Relaxed point defects in Ca2Al2Sn2O9 (Pbcn)

Each is one defect in a periodic cell, named by the atoms that it adds and removes. Nearby atoms may have rearranged, and its site needn't be the most stable one. Unless it was free, the lattice is the bulk crystal's, which may come from another functional.

O in place of one Al atom (Al15Ca16O73Sn16, charge -4, atomic moments summing to 0.9 μB), loosely relaxed in r2SCAN:
120
Lattice="8.9948 -5.5003 0 8.9948 5.5003 0 0 0 14.9142" pbc="T T T"
Al 10.42 -1.696 0.431
Al 3.109 1.056 0.42
Al 12.108 1.053 0.449
Al 10.432 3.807 0.428
O 11.058 -3.187 1.063
O 8.877 -1.249 1.095
O 2.493 -0.44 1.051
O 11.467 -0.438 1.074
O 4.652 1.492 1.101
O 13.654 1.495 1.111
O 11.063 2.317 1.074
O 8.901 4.246 1.113
O 7.556 -3.802 1.338
O 14.999 -1.044 1.339
O 5.969 -1.052 1.353
O 7.569 1.691 1.355
Ca 9.622 -4.743 2.223
Ca 3.916 -1.978 2.248
Ca 12.931 -1.977 2.18
Ca 9.639 0.733 2.238
Sn 7.632 -2.018 2.495
Sn 5.922 0.735 2.488
Sn 14.931 0.734 2.504
Sn 7.653 3.486 2.499
O 6.016 -2.928 3.391
O 7.531 -0.188 3.398
O 16.57 -0.17 3.371
O 6.051 2.559 3.377
O 9.051 -2.88 3.678
O 4.551 -0.163 3.728
O 13.518 -0.177 3.672
O 9.048 2.536 3.679
O 1.645 -0.342 3.927
O 12.115 -2.957 4.016
O 12.035 2.46 4.043
O 10.594 -0.25 4.081
Sn 10.484 -2.071 5.047
Sn 3.1 0.709 5.008
Sn 12.2 0.688 5.047
Sn 10.462 3.414 4.953
Ca 14.067 -2.139 5.298
Ca 8.504 -4.74 5.406
Ca 5.198 -1.991 5.406
Ca 8.436 0.71 5.364
O 10.527 -3.875 5.911
O 3.072 -1.113 6.097
O 12.099 -1.079 6.146
O 15.341 -0.571 6.13
O 10.504 1.648 6.114
O 9.129 4.114 6.216
O 6.952 -3.127 6.322
O 4.477 1.369 6.32
O 9.2 -1.246 6.363
O 13.504 1.46 6.353
O 7.017 2.318 6.446
O 6.689 -0.462 6.489
Al 7.562 3.939 7.017
Al 6.005 1.028 7.075
Al 15.13 0.953 7.055
Al 7.751 -1.823 7.162
O 16.857 0.332 7.59
Al 3.087 -1.027 7.891
Al 12.129 -0.972 7.935
Al 10.393 1.74 7.893
O 8.799 -3.498 8.477
O 13.73 -1.432 8.485
O 11.54 0.571 8.494
O 10.98 3.243 8.499
O 4.636 -1.512 8.55
O 2.541 0.398 8.598
O 8.896 1.209 8.613
O 11.13 -2.079 8.744
O 5.92 1.13 8.846
O 7.542 3.723 8.823
O 7.428 -1.483 8.902
O 14.823 1.155 8.86
Ca 0.528 -0.207 9.144
Ca 3.664 2.027 9.445
Ca 9.638 -0.818 9.606
Ca 12.856 2.06 9.608
Sn 14.93 -0.7 9.891
Sn 5.821 -0.636 9.932
Sn 7.476 -3.341 9.954
Sn 7.62 2.04 9.952
O 16.517 0.296 10.776
O 5.935 -2.445 10.933
O 7.365 0.299 10.977
O 6.098 3.076 10.951
O 4.444 0.179 11.223
O 13.513 0.16 11.217
O 8.933 -2.555 11.282
O 8.986 2.833 11.28
O 1.449 0.202 11.508
O 10.512 0.169 11.545
O 12.017 -2.588 11.57
O 12.003 2.917 11.572
Sn 10.376 -3.481 12.429
Sn 12.127 -0.754 12.432
Sn 3.055 -0.729 12.416
Sn 10.396 1.988 12.459
Ca 8.408 4.724 12.584
Ca 8.383 -0.749 12.728
Ca 5.113 1.98 12.656
Ca 14.065 2.003 12.739
O 10.46 -1.698 13.581
O 3.034 1.046 13.569
O 12.051 1.033 13.594
O 10.442 3.8 13.573
O 9.13 -4.257 13.82
O 4.356 -1.476 13.81
O 13.387 -1.509 13.835
O 15.537 0.435 13.821
O 6.943 -2.317 13.866
O 6.542 0.44 13.876
O 9.155 1.221 13.865
O 7 3.186 13.857
Al 7.587 -3.816 14.481
Al 5.897 -1.052 14.495
Al 14.943 -1.063 14.48
Al 7.604 1.691 14.501

O in place of one Al atom (Al15Ca16O73Sn16, charge +2, atomic moments summing to 0.8 μB), loosely relaxed in r2SCAN:
120
Lattice="8.9948 -5.5003 0 8.9948 5.5003 0 0 0 14.9142" pbc="T T T"
Al 10.404 -1.696 0.418
Al 3.083 1.051 0.429
Al 12.07 1.051 0.428
Al 10.402 3.806 0.435
O 8.844 -1.251 1.05
O 11.039 -3.182 1.06
O 2.443 -0.43 1.086
O 11.439 -0.435 1.066
O 4.638 1.492 1.071
O 13.632 1.498 1.055
O 11.04 2.318 1.072
O 8.852 4.255 1.081
O 7.524 -3.801 1.327
O 5.948 -1.048 1.34
O 14.95 -1.043 1.329
O 7.537 1.707 1.342
Ca 9.576 -4.723 2.142
Ca 12.905 -1.986 2.132
Ca 9.583 0.761 2.144
Ca 3.904 -1.998 2.151
Sn 7.581 -2.007 2.434
Sn 5.91 0.744 2.447
Sn 14.889 0.742 2.447
Sn 7.597 3.494 2.46
O 6.004 -2.949 3.384
O 7.496 -0.195 3.377
O 16.471 -0.196 3.381
O 6.008 2.555 3.381
O 8.978 -2.894 3.677
O 4.531 -0.167 3.721
O 13.494 -0.133 3.721
O 9.001 2.622 3.727
O 12.036 -2.936 4.029
O 10.495 -0.181 4.041
O 1.502 -0.137 4.092
O 11.991 2.584 4.076
Sn 10.386 -2.021 4.891
Sn 3.187 0.74 4.95
Sn 12.095 0.741 4.955
Sn 10.379 3.492 4.99
Ca 8.324 -4.755 5.245
Ca 5.125 -2.009 5.249
Ca 14.111 -1.986 5.244
Ca 8.387 0.741 5.256
O 10.419 -3.924 5.86
O 3.055 -1.051 6.101
O 12.022 -1.098 6.073
O 10.442 1.674 6.088
O 6.966 -3.223 6.422
O 9.165 -1.319 6.359
O 6.557 -0.467 6.423
O 15.519 -0.452 6.424
O 4.358 1.496 6.395
O 13.322 1.471 6.403
O 6.949 2.296 6.383
O 9.128 4.245 6.377
Al 7.613 -1.73 7.042
Al 5.917 1.036 7.036
Al 14.882 1.044 7.045
Al 7.583 3.778 7.027
Al 3.149 -1.203 7.835
Al 12.083 -1.046 7.808
Al 10.367 1.635 7.852
O 10.44 -3.588 8.025
O 9.274 -3.966 8.433
O 11.352 0.334 8.527
O 8.819 1.252 8.545
O 11.06 3.096 8.496
O 10.897 -2.351 8.618
O 4.662 -1.594 8.583
O 13.553 -1.496 8.59
O 7.541 -1.783 8.836
O 2.705 0.23 8.814
O 5.946 1.037 8.816
O 15.014 1.064 8.829
O 7.535 3.812 8.808
Ca 9.5 -0.693 9.707
Ca 12.84 1.917 9.686
Ca 3.94 2.002 9.675
Ca 9.677 4.624 9.68
Sn 14.906 -0.743 9.924
Sn 7.583 2.012 9.943
Sn 5.846 -0.714 9.962
Sn 7.485 -3.407 10.104
O 16.609 0.206 10.746
O 5.987 2.945 10.846
O 5.908 -2.513 10.936
O 7.481 0.175 10.853
O 8.979 -2.586 11.197
O 4.471 0.176 11.193
O 13.537 0.154 11.188
O 8.988 2.898 11.179
O 11.956 -2.529 11.485
O 1.489 0.206 11.522
O 10.517 0.226 11.507
O 11.953 2.972 11.506
Sn 12.094 -0.725 12.438
Sn 10.402 -3.478 12.458
Sn 3.078 -0.724 12.458
Sn 10.387 2.025 12.462
Ca 8.391 -0.738 12.805
Ca 5.094 2.004 12.78
Ca 14.04 2.01 12.833
Ca 8.406 4.76 12.76
O 10.457 -1.683 13.554
O 3.029 1.071 13.564
O 12.016 1.06 13.565
O 10.444 3.817 13.572
O 9.121 -4.225 13.81
O 6.925 -2.301 13.836
O 4.342 -1.464 13.834
O 13.356 -1.48 13.809
O 15.545 0.446 13.807
O 6.544 0.454 13.843
O 9.126 1.268 13.827
O 6.947 3.202 13.829
Al 7.575 -3.785 14.473
Al 5.898 -1.029 14.485
Al 14.905 -1.032 14.471
Al 7.581 1.722 14.487

O in place of one Sn atom (Al16Ca16O73Sn15, charge -2), loosely relaxed in r2SCAN:
120
Lattice="8.9948 -5.5003 0 8.9948 5.5003 0 0 0 14.9142" pbc="T T T"
Al 10.451 -1.672 0.401
Al 12.104 1.032 0.409
Al 10.42 3.796 0.448
Al 3.121 1.05 0.453
O 11.059 -3.178 1.068
O 2.469 -0.444 1.111
O 11.46 -0.412 1.148
O 13.655 1.461 1.104
O 11.081 2.311 1.084
O 8.887 4.235 1.149
O 8.91 -1.265 1.15
O 4.618 1.51 1.233
O 7.591 -3.842 1.338
O 5.997 -1.077 1.343
O 14.982 -1.07 1.389
O 7.543 1.676 1.352
Ca 3.929 -2.01 2.136
Ca 9.639 -4.739 2.174
Ca 12.888 -1.98 2.164
Ca 9.62 0.754 2.156
Sn 7.625 -2.029 2.467
Sn 5.923 0.719 2.499
Sn 14.915 0.721 2.485
Sn 7.609 3.469 2.488
O 6.027 -2.955 3.388
O 7.504 -0.218 3.417
O 16.499 -0.206 3.42
O 6.054 2.531 3.452
O 9.007 -2.913 3.74
O 4.509 -0.168 3.748
O 13.505 -0.147 3.742
O 9.02 2.589 3.729
O 11.992 -2.933 4.063
O 1.513 -0.183 4.062
O 10.496 -0.183 4.068
O 12.007 2.571 4.057
Sn 10.395 -2.003 4.987
Sn 3.105 0.745 4.978
Sn 12.092 0.744 4.977
Sn 10.403 3.496 4.975
Ca 8.39 -4.726 5.294
Ca 5.078 -1.987 5.273
Ca 14.095 -1.977 5.293
Ca 8.385 0.787 5.286
O 10.451 -3.794 6.102
O 3.019 -1.033 6.119
O 12.033 -1.04 6.105
O 10.458 1.715 6.1
O 6.92 -3.164 6.348
O 9.098 -1.244 6.329
O 6.517 -0.399 6.338
O 13.359 1.505 6.335
O 9.109 4.251 6.315
O 15.537 -0.412 6.379
O 4.35 1.513 6.355
O 6.932 2.339 6.389
Al 7.543 -1.67 6.993
Al 5.893 1.072 7.036
Al 14.896 1.07 7.034
Al 7.579 3.823 7.032
Al 10.364 -3.78 7.88
Al 3.036 -1.028 7.899
Al 12.088 -1.033 7.887
Al 10.398 1.712 7.88
O 8.797 -4.229 8.48
O 11.026 -2.292 8.477
O 4.588 -1.456 8.531
O 13.645 -1.482 8.522
O 11.469 0.472 8.492
O 8.837 1.261 8.492
O 10.977 3.218 8.524
O 2.378 0.447 8.554
O 7.431 -1.647 8.733
O 5.927 1.084 8.798
O 14.915 1.072 8.795
O 7.567 3.827 8.789
Ca 9.56 -0.766 9.613
Ca 3.851 2.005 9.654
Ca 12.872 2.026 9.677
Ca 9.532 4.805 9.672
Sn 7.565 -3.438 9.92
Sn 5.864 -0.717 9.931
Sn 7.614 2.029 9.911
Sn 14.833 -0.71 9.97
O 5.898 -2.548 10.821
O 7.456 0.233 10.835
O 16.471 0.211 10.834
O 6.122 3.002 10.882
O 8.845 -2.39 10.976
O 4.432 0.137 11.163
O 13.488 0.22 11.205
O 9.033 2.907 11.157
O 12.352 -2.442 11.426
O 10.518 0.249 11.453
O 11.939 3.054 11.508
O 1.293 0.186 11.812
Sn 10.422 2.006 12.447
O 9.767 -4.184 12.527
Sn 12.001 -0.839 12.473
Sn 3.159 -0.724 12.576
Ca 8.499 -0.879 12.653
Ca 14.122 1.906 12.722
Ca 5.026 2.056 12.7
Ca 8.301 4.592 12.697
O 10.443 -1.493 13.618
O 12.043 1.061 13.556
O 10.47 3.774 13.606
O 3.345 0.907 13.678
O 4.446 -1.669 13.847
O 6.55 0.371 13.842
O 9.125 1.298 13.813
O 7.072 -2.391 13.853
O 15.573 0.38 13.853
O 6.907 3.145 13.892
O 9.252 -4.611 13.988
O 13.312 -1.448 13.959
Al 7.658 -3.893 14.476
Al 5.983 -1.137 14.468
Al 14.886 -1.076 14.529
Al 7.564 1.639 14.472

O in place of one Sn atom (Al16Ca16O73Sn15, charge -4), loosely relaxed in r2SCAN:
120
Lattice="8.9948 -5.5003 0 8.9948 5.5003 0 0 0 14.9142" pbc="T T T"
Al 2.927 1.078 0.252
Al 10.399 -1.664 0.446
Al 12.074 1.039 0.408
Al 10.418 3.81 0.419
O 2.451 -0.432 1.095
O 4.507 1.501 1.146
O 13.601 1.483 1.14
O 11.054 2.322 1.073
O 11.085 -3.101 1.158
O 8.861 -1.262 1.205
O 11.416 -0.386 1.165
O 8.906 4.194 1.197
O 5.93 -1.037 1.31
O 15.002 -1.006 1.345
O 7.501 1.705 1.316
O 7.386 -3.755 1.478
Ca 9.576 -4.692 2.095
Ca 3.88 -1.97 2.119
Ca 12.895 -1.994 2.076
Ca 9.58 0.787 2.128
Sn 5.829 0.762 2.408
Sn 7.533 -1.969 2.523
Sn 14.845 0.749 2.529
Sn 7.566 3.49 2.47
O 5.924 -2.905 3.449
O 16.434 -0.205 3.447
O 7.412 -0.145 3.404
O 5.976 2.567 3.384
O 4.469 -0.155 3.722
O 8.959 2.586 3.739
O 8.941 -2.885 3.757
O 13.456 -0.153 3.752
O 11.98 -2.909 4.043
O 1.461 -0.17 4.035
O 11.956 2.566 4.034
O 10.453 -0.163 4.058
Sn 3.07 0.752 4.933
Sn 10.365 3.503 4.946
Sn 10.376 -1.997 4.951
Sn 12.057 0.751 4.974
Ca 8.38 -4.725 5.28
Ca 5.04 -1.96 5.298
Ca 14.062 -1.98 5.255
Ca 8.369 0.784 5.273
O 10.443 -3.786 6.069
O 2.99 -1.042 6.07
O 12.008 -1.041 6.097
O 10.444 1.711 6.084
O 6.903 -3.168 6.329
O 9.092 -1.245 6.299
O 6.526 -0.407 6.317
O 15.513 -0.419 6.344
O 4.349 1.5 6.289
O 13.339 1.505 6.326
O 6.91 2.338 6.336
O 9.089 4.248 6.302
Al 7.549 -1.683 6.97
Al 5.881 1.068 6.995
Al 14.883 1.061 7.011
Al 7.551 3.817 7.003
Al 10.379 -3.806 7.851
Al 3.069 -1.061 7.851
Al 12.087 -1.07 7.885
Al 10.405 1.678 7.865
O 8.805 -4.249 8.42
O 4.637 -1.499 8.435
O 2.43 0.431 8.443
O 8.835 1.228 8.436
O 11.015 -2.318 8.474
O 13.642 -1.509 8.508
O 11.463 0.435 8.484
O 11.029 3.175 8.477
O 7.486 -1.686 8.707
O 5.944 1.051 8.743
O 7.542 3.792 8.75
O 14.934 1.028 8.764
Ca 12.897 1.98 9.65
Ca 9.582 4.726 9.618
Ca 9.568 -0.816 9.661
Ca 3.822 1.934 9.719
Sn 7.599 -3.494 9.898
Sn 5.918 -0.754 9.858
Sn 7.637 1.997 9.887
Sn 14.865 -0.751 9.965
O 5.923 -2.585 10.748
O 7.523 0.176 10.774
O 16.506 0.181 10.817
O 6.084 2.921 10.786
O 8.841 -2.479 11.035
O 4.568 0.112 11.078
O 9.066 2.84 11.078
O 13.516 0.188 11.173
O 1.621 -0.054 11.358
O 12.366 -2.432 11.454
O 10.519 0.212 11.469
O 12.048 2.888 11.524
Sn 3.166 -0.713 12.395
Sn 10.415 2.017 12.417
Sn 12.011 -0.836 12.505
Ca 8.502 -0.877 12.678
Ca 14.079 1.935 12.668
Ca 5.129 2.118 12.692
Ca 8.837 5.246 12.727
O 3.658 0.802 13.615
O 12.043 1.038 13.565
O 10.456 3.759 13.578
O 10.448 -1.475 13.663
O 4.408 -1.688 13.765
O 6.584 0.442 13.81
O 15.587 0.514 13.842
O 9.16 1.269 13.817
O 7.008 3.231 13.843
O 10.371 -4.449 13.946
O 7.012 -2.273 13.875
O 13.387 -1.397 13.945
Al 5.873 -1.017 14.413
Al 7.606 1.714 14.427
Al 14.988 -1.004 14.46
Al 7.481 -3.728 14.637
O 9.103 -4.354 14.723

O in place of one Sn atom (Al16Ca16O73Sn15, charge -1, atomic moments summing to 0.9 μB), loosely relaxed in r2SCAN:
120
Lattice="8.9948 -5.5003 0 8.9948 5.5003 0 0 0 14.9142" pbc="T T T"
Al 10.449 -1.665 0.402
Al 12.108 1.037 0.407
Al 10.419 3.801 0.439
Al 3.123 1.049 0.461
O 11.033 -3.189 1.044
O 8.904 -1.245 1.131
O 2.465 -0.443 1.108
O 11.469 -0.413 1.137
O 13.67 1.465 1.081
O 11.079 2.315 1.066
O 8.876 4.249 1.112
O 4.62 1.516 1.229
O 7.624 -3.823 1.304
O 5.992 -1.067 1.344
O 14.976 -1.065 1.388
O 7.546 1.686 1.359
Ca 3.929 -2.008 2.146
Ca 9.64 -4.741 2.204
Ca 12.886 -1.978 2.179
Ca 9.626 0.76 2.166
Sn 7.635 -2.02 2.461
Sn 5.923 0.724 2.508
Sn 14.917 0.724 2.479
Sn 7.615 3.478 2.484
O 6.037 -2.956 3.373
O 7.507 -0.216 3.416
O 16.515 -0.189 3.4
O 6.055 2.541 3.447
O 9.007 -2.912 3.74
O 13.511 -0.146 3.739
O 9.023 2.598 3.726
O 4.512 -0.168 3.753
O 11.989 -2.945 4.068
O 1.515 -0.191 4.077
O 10.5 -0.195 4.068
O 12.003 2.563 4.058
Sn 10.393 -2.011 4.992
Sn 3.109 0.737 4.989
Sn 12.094 0.736 4.976
Sn 10.404 3.489 4.987
Ca 8.393 -4.738 5.297
Ca 5.089 -1.996 5.27
Ca 14.094 -1.992 5.296
Ca 8.386 0.774 5.287
O 10.449 -3.802 6.113
O 12.033 -1.052 6.108
O 3.031 -1.047 6.124
O 10.455 1.702 6.102
O 9.109 -1.252 6.35
O 13.353 1.5 6.34
O 9.117 4.243 6.341
O 6.93 -3.181 6.374
O 6.522 -0.422 6.37
O 15.536 -0.43 6.381
O 4.349 1.502 6.374
O 6.937 2.32 6.4
Al 7.558 -1.687 7.013
Al 5.894 1.057 7.044
Al 14.888 1.052 7.024
Al 7.579 3.808 7.035
Al 10.375 -3.795 7.887
Al 12.083 -1.051 7.886
Al 3.05 -1.044 7.901
Al 10.4 1.699 7.878
O 8.814 -4.243 8.517
O 11.02 -2.306 8.501
O 4.598 -1.475 8.548
O 13.634 -1.506 8.531
O 11.459 0.45 8.502
O 8.846 1.245 8.515
O 10.991 3.201 8.526
O 2.387 0.429 8.563
O 7.472 -1.68 8.772
O 14.901 1.042 8.791
O 5.935 1.065 8.812
O 7.552 3.812 8.799
Ca 9.59 -0.756 9.618
Ca 9.541 4.771 9.646
Ca 3.855 1.988 9.654
Ca 12.858 2.009 9.674
Sn 7.51 -3.497 9.881
Sn 5.859 -0.728 9.941
Sn 7.608 2.009 9.915
Sn 14.824 -0.739 9.97
O 5.91 -2.567 10.824
O 7.474 0.194 10.839
O 16.462 0.198 10.843
O 6.105 2.975 10.89
O 8.793 -2.445 11.044
O 4.44 0.135 11.177
O 13.483 0.201 11.209
O 9.023 2.907 11.154
O 12.289 -2.455 11.432
O 10.504 0.254 11.458
O 11.926 3.075 11.495
O 1.286 0.309 11.767
Sn 10.423 2.022 12.44
O 9.919 -4.034 12.495
Sn 11.996 -0.823 12.472
Sn 3.173 -0.728 12.582
Ca 8.487 -0.795 12.722
Ca 14.123 1.899 12.732
Ca 5.015 2.063 12.721
Ca 8.276 4.554 12.685
O 12.032 1.077 13.549
O 10.434 -1.491 13.611
O 10.461 3.818 13.584
O 9.227 -4.487 13.741
O 3.321 0.908 13.676
O 7.053 -2.351 13.824
O 4.441 -1.671 13.849
O 6.542 0.394 13.844
O 9.112 1.335 13.803
O 13.321 -1.414 13.932
O 15.613 0.387 13.856
O 6.888 3.153 13.89
Al 7.646 -3.835 14.451
Al 5.968 -1.112 14.475
Al 14.889 -1.055 14.534
Al 7.555 1.661 14.489

O in place of one Sn atom (Al16Ca16O73Sn15, charge -3, atomic moments summing to 0.9 μB), loosely relaxed in r2SCAN:
120
Lattice="8.9948 -5.5003 0 8.9948 5.5003 0 0 0 14.9142" pbc="T T T"
Al 10.426 -1.684 0.419
Al 12.082 1.036 0.413
Al 3.093 1.059 0.417
Al 10.42 3.822 0.433
O 11.116 -3.139 1.1
O 2.488 -0.442 1.102
O 13.608 1.464 1.147
O 11.069 2.325 1.065
O 8.895 -1.286 1.199
O 11.431 -0.402 1.152
O 4.614 1.507 1.19
O 8.908 4.142 1.218
O 5.975 -1.064 1.362
O 14.984 -1.047 1.382
O 7.516 1.677 1.35
O 7.432 -3.782 1.453
Ca 9.563 -4.723 1.992
Ca 3.906 -2.004 2.142
Ca 12.892 -1.978 2.134
Ca 9.601 0.768 2.145
Sn 7.576 -2.014 2.521
Sn 5.894 0.728 2.483
Sn 14.877 0.739 2.522
Sn 7.577 3.466 2.51
O 7.471 -0.192 3.434
O 6.006 2.535 3.441
O 5.957 -2.931 3.455
O 16.446 -0.223 3.452
O 4.485 -0.162 3.743
O 8.976 -2.904 3.762
O 13.47 -0.153 3.758
O 8.974 2.571 3.768
O 1.475 -0.177 4.03
O 11.988 -2.916 4.063
O 10.469 -0.174 4.075
O 11.972 2.568 4.057
Sn 3.071 0.748 4.95
Sn 10.382 -2.004 4.977
Sn 12.068 0.747 4.987
Sn 10.372 3.505 4.963
Ca 8.386 -4.731 5.266
Ca 5.05 -1.976 5.301
Ca 14.063 -1.985 5.284
Ca 8.381 0.779 5.297
O 10.44 -3.796 6.097
O 2.994 -1.035 6.103
O 12.014 -1.041 6.114
O 10.449 1.717 6.105
O 9.097 -1.25 6.334
O 6.515 -0.414 6.343
O 4.338 1.492 6.333
O 13.344 1.503 6.345
O 9.095 4.25 6.33
O 6.916 -3.177 6.352
O 15.513 -0.424 6.37
O 6.912 2.327 6.373
Al 7.544 -1.685 6.991
Al 5.878 1.059 7.025
Al 14.887 1.06 7.031
Al 7.553 3.812 7.018
Al 10.37 -3.793 7.877
Al 12.08 -1.05 7.895
Al 3.05 -1.039 7.884
Al 10.404 1.699 7.881
O 8.804 -4.245 8.479
O 11.018 -2.306 8.489
O 4.603 -1.473 8.512
O 13.636 -1.497 8.523
O 2.397 0.437 8.522
O 11.466 0.455 8.503
O 8.843 1.256 8.494
O 11.001 3.2 8.514
O 7.452 -1.672 8.731
O 5.935 1.059 8.784
O 14.917 1.051 8.791
O 7.535 3.797 8.772
Ca 9.562 -0.774 9.636
Ca 9.512 4.738 9.594
Ca 3.858 1.98 9.685
Ca 12.887 2.007 9.683
Sn 7.573 -3.471 9.924
Sn 5.898 -0.736 9.91
Sn 7.622 2.016 9.925
Sn 14.828 -0.734 9.982
O 5.912 -2.564 10.809
O 7.495 0.205 10.821
O 16.475 0.181 10.824
O 6.078 2.946 10.839
O 8.834 -2.41 10.994
O 9.035 2.909 11.15
O 4.515 0.131 11.159
O 13.5 0.223 11.208
O 12.379 -2.406 11.425
O 1.542 0.038 11.486
O 10.519 0.254 11.462
O 11.993 3.012 11.523
O 9.922 -4.316 12.055
Sn 10.422 2.027 12.44
Sn 12.009 -0.819 12.493
Sn 3.23 -0.736 12.544
Ca 8.515 -0.889 12.68
Ca 14.144 1.916 12.736
Ca 5.049 2.087 12.722
Ca 8.503 4.892 12.806
O 10.458 -1.478 13.637
O 3.358 0.906 13.643
O 12.052 1.07 13.561
O 10.506 3.812 13.583
O 4.488 -1.655 13.84
O 9.148 1.311 13.829
O 7.101 -2.361 13.904
O 6.571 0.407 13.851
O 15.558 0.458 13.866
O 6.974 3.211 13.868
O 13.352 -1.427 13.951
O 9.2 -4.611 14.476
Al 6.008 -1.106 14.486
Al 14.932 -1.033 14.511
Al 7.584 1.693 14.466
Al 7.667 -3.865 14.596

O in place of one Sn atom (Al16Ca16O73Sn15, charge +1, atomic moments summing to 2.5 μB), loosely relaxed in r2SCAN:
120
Lattice="8.9948 -5.5003 0 8.9948 5.5003 0 0 0 14.9142" pbc="T T T"
Al 10.433 -1.638 0.416
Al 3.11 1.094 0.385
Al 12.09 1.117 0.43
Al 10.413 3.888 0.39
O 11.087 -3.13 1.042
O 11.035 2.389 1.025
O 8.882 -1.255 1.142
O 2.489 -0.397 1.058
O 11.454 -0.362 1.094
O 4.654 1.532 1.092
O 13.638 1.519 1.12
O 8.847 4.29 1.058
O 5.99 -1.049 1.369
O 14.961 -1.022 1.386
O 7.559 1.729 1.354
O 7.488 -3.778 1.456
Ca 9.63 -4.677 2.139
Ca 3.9 -1.952 2.172
Ca 12.887 -1.963 2.165
Ca 9.614 0.794 2.176
Sn 7.6 -1.982 2.531
Sn 5.895 0.761 2.473
Sn 14.872 0.764 2.536
Sn 7.592 3.516 2.483
O 7.485 -0.155 3.415
O 16.482 -0.185 3.424
O 6.004 2.571 3.402
O 5.99 -2.913 3.453
O 4.502 -0.131 3.741
O 8.99 2.625 3.722
O 8.99 -2.895 3.763
O 13.481 -0.15 3.755
O 11.968 2.564 4.047
O 11.995 -2.942 4.068
O 1.491 -0.179 4.061
O 10.476 -0.194 4.067
Sn 10.394 -2.013 4.986
Sn 3.095 0.737 4.981
Sn 12.069 0.741 4.965
Sn 10.38 3.5 4.973
Ca 8.399 -4.744 5.285
Ca 5.072 -1.977 5.293
Ca 14.064 -2.014 5.273
Ca 8.392 0.762 5.28
O 10.455 -3.81 6.111
O 3.024 -1.054 6.117
O 12.021 -1.062 6.11
O 10.436 1.7 6.089
O 6.931 -3.211 6.421
O 9.134 -1.263 6.383
O 6.539 -0.458 6.402
O 15.503 -0.463 6.366
O 4.335 1.468 6.419
O 13.312 1.507 6.35
O 6.933 2.29 6.38
O 9.121 4.231 6.396
Al 7.585 -1.717 7.018
Al 5.906 1.031 7.031
Al 14.849 1.02 6.974
Al 7.552 3.783 7.01
Al 10.408 1.682 7.848
Al 10.385 -3.831 7.87
Al 3.091 -1.077 7.884
Al 12.05 -1.098 7.876
O 8.822 -4.322 8.483
O 11 -2.352 8.549
O 11.429 0.405 8.503
O 8.869 1.26 8.548
O 11.046 3.154 8.518
O 13.586 -1.564 8.557
O 4.63 -1.518 8.578
O 2.402 0.389 8.552
O 7.565 -1.753 8.811
O 5.977 1.016 8.812
O 14.848 0.985 8.759
O 7.484 3.775 8.791
Ca 9.526 4.666 9.502
Ca 9.609 -0.713 9.589
Ca 3.907 1.901 9.562
Ca 12.831 1.961 9.645
Sn 7.451 -3.614 9.745
Sn 5.909 -0.766 9.944
Sn 14.812 -0.807 9.949
Sn 7.606 1.989 9.93
O 6.052 -2.6 10.844
O 7.539 0.14 10.835
O 16.41 0.171 10.837
O 6.026 2.893 10.867
O 9.046 -2.8 11.113
O 4.491 0.124 11.174
O 13.456 0.11 11.207
O 9.003 2.956 11.162
O 1.145 0.67 11.342
O 12.297 -2.395 11.416
O 10.51 0.257 11.478
O 11.964 3.076 11.47
O 9.992 -3.583 11.793
Sn 10.424 2.068 12.417
Sn 3.286 -0.763 12.592
Sn 12.011 -0.716 12.567
Ca 14.191 1.898 12.733
Ca 8.328 4.704 12.745
Ca 8.499 -0.718 12.797
Ca 5.099 2.022 12.781
O 3.217 0.96 13.55
O 10.494 3.913 13.495
O 10.451 -1.521 13.594
O 12.061 1.14 13.554
O 4.534 -1.658 13.839
O 9.138 1.369 13.785
O 7.13 -2.364 13.865
O 13.355 -1.445 13.881
O 6.609 0.401 13.855
O 15.59 0.424 13.875
O 6.924 3.192 13.86
O 9.194 -4.639 14.378
Al 6.044 -1.11 14.519
Al 14.9 -1.044 14.542
Al 7.592 1.714 14.501
Al 7.592 -3.847 14.634
